Relaxed structures from a DFT study of these cases:
- the reaction O-H* + RuCpEt(CO)2 → O-Ru(C5H5)(CO)2* + C2H6 (RuCpEt(CO)2 = dicarbonyl(cyclopentadienyl)(ethyl)ruthenium) on methylated amorphous SiO2 (a model of SiOCH), with 2.8 Si-CH3 and 1.4 OH per nm²
- the reaction RuCpEt(CO)2 → Ru(C5H5)Et(CO)* + CO (RuCpEt(CO)2 = dicarbonyl(cyclopentadienyl)(ethyl)ruthenium) on methylated amorphous SiO2 (a model of SiOCH), with 2.8 Si-CH3 and 1.4 OH per nm²
- the reaction O-H* + RuCpEt(CO)2 → O-RuEt(CO)2* + CpH (RuCpEt(CO)2 = dicarbonyl(cyclopentadienyl)(ethyl)ruthenium) on methylated amorphous SiO2 (a model of SiOCH), with 2.8 Si-CH3 and 1.4 OH per nm²
- dicarbonyl(cyclopentadienyl)(ethyl)ruthenium adsorbed on methylated amorphous SiO2 (a model of SiOCH), with 2.8 Si-CH3 and 1.4 OH per nm²

They can include metastable forms and reference structures, such as a clean host or a free molecule. Learned potentials proposed many of the starting structures, and made any amorphous part.

A slab (C4H20O56Si29), relaxed in r2SCAN+rVV10 with the first 34 atoms held:
109
Lattice="12.0481 0 0 -0.1842 12.0409 0 0 0 32.5" pbc="T T F"
H 6.495 8.504 6
H 1.397 2.37 6.221
H 5.891 4.253 6.189
H 11.44 11.547 6.236
O 0.269 11.591 6.618
O 0.771 2.226 6.933
O 8.161 3.645 7.092
H 10.633 4.226 7.212
Si 6.606 3.958 7.436
Si 6.571 8.685 7.449
Si 0.771 0.764 7.654
O 7.192 10.182 7.744
H 2.94 4.14 7.884
Si 9.444 3.98 8.027
O 5.941 2.668 8.148
O 7.549 7.546 8.092
O 5.076 8.57 8.086
O 2.237 0.405 8.21
O 6.488 5.182 8.481
O 9.145 0.083 8.704
O 11.695 0.874 8.784
O 9.067 5.368 8.81
O 3.884 10.753 8.875
O 9.703 2.679 8.951
Si 7.654 6.183 8.968
Si 7.948 10.878 9.001
Si 3.326 0.06 9.347
Si 10.2 1.178 9.301
Si 4.285 9.267 9.312
O 8.806 9.659 9.647
O 2.968 8.441 9.835
O 6.863 11.426 10.101
O 5.329 9.28 10.562
O 2.308 11.819 10.685
Si 3.014 4.298 9.332
O 3.011 5.892 9.47
O 4.474 1.163 9.661
Si 5.367 2.514 9.669
O 4.384 3.745 9.99
O 1.801 3.599 10.152
O 7.305 6.464 10.516
Si 2.849 7.024 10.581
O 6.537 2.627 10.809
O 10.322 1.085 10.904
Si 9.205 9.48 11.211
O 1.408 6.794 11.292
O 11.727 3.256 11.545
O 10.685 10.021 11.474
O 4.136 7.033 11.583
Si 1.299 3.314 11.668
O 9.018 7.967 11.72
Si 7.094 11.466 11.714
Si 10.467 2.33 11.928
O 9.041 3.155 11.872
Si 4.968 8.403 11.919
Si 7.578 2.413 12.037
Si 7.673 7.092 11.951
Si 2.006 0.293 12.134
O 7.931 0.847 12.068
O 8.182 10.355 12.095
O 1.968 1.928 12.215
O 0.313 11.834 12.327
O 6.409 7.966 12.517
O 1.682 4.574 12.645
O 5.865 11.26 12.742
Si 1.155 6.122 12.754
Si 11.44 10.6 12.778
O 3.976 9.248 12.87
O 8 5.96 13.032
O 0.284 9.353 13.278
O 2.736 11.614 13.26
O 10.757 1.811 13.418
O 11.692 6.128 13.353
O 7.072 2.763 13.539
H 9.214 3.886 13.738
O 1.927 7.166 13.748
O 10.399 11.229 13.871
Si 3.352 10.28 13.96
Si 1.135 8.48 14.349
Si 5.964 11.242 14.408
Si 10.317 0.678 14.49
O 9.173 4.276 14.622
Si 8.498 5.768 14.572
H 7.053 9.111 14.717
H 8.277 10.371 14.718
O 8.78 1.02 14.847
O 6.226 0.726 14.923
Si 7.374 1.864 14.905
Si 11.295 6.488 14.93
O 2.266 9.496 14.884
O 4.531 10.714 14.949
O 9.703 6.806 14.958
C 7.272 10.126 15.051
H 6.236 5.424 15.433
O 0.052 7.859 15.377
H 11.421 4.177 15.738
C 7.092 6.035 15.72
H 6.787 7.083 15.675
O 11.251 0.742 15.811
H 0.878 5.067 16.052
C 11.836 5.134 16.054
H 7.248 10.139 16.143
H 11.152 1.496 16.394
C 7.233 2.764 16.496
H 6.309 3.34 16.555
H 8.075 3.423 16.688
H 7.352 5.811 16.755
H 11.521 5.337 17.08
H 7.194 2.004 17.28
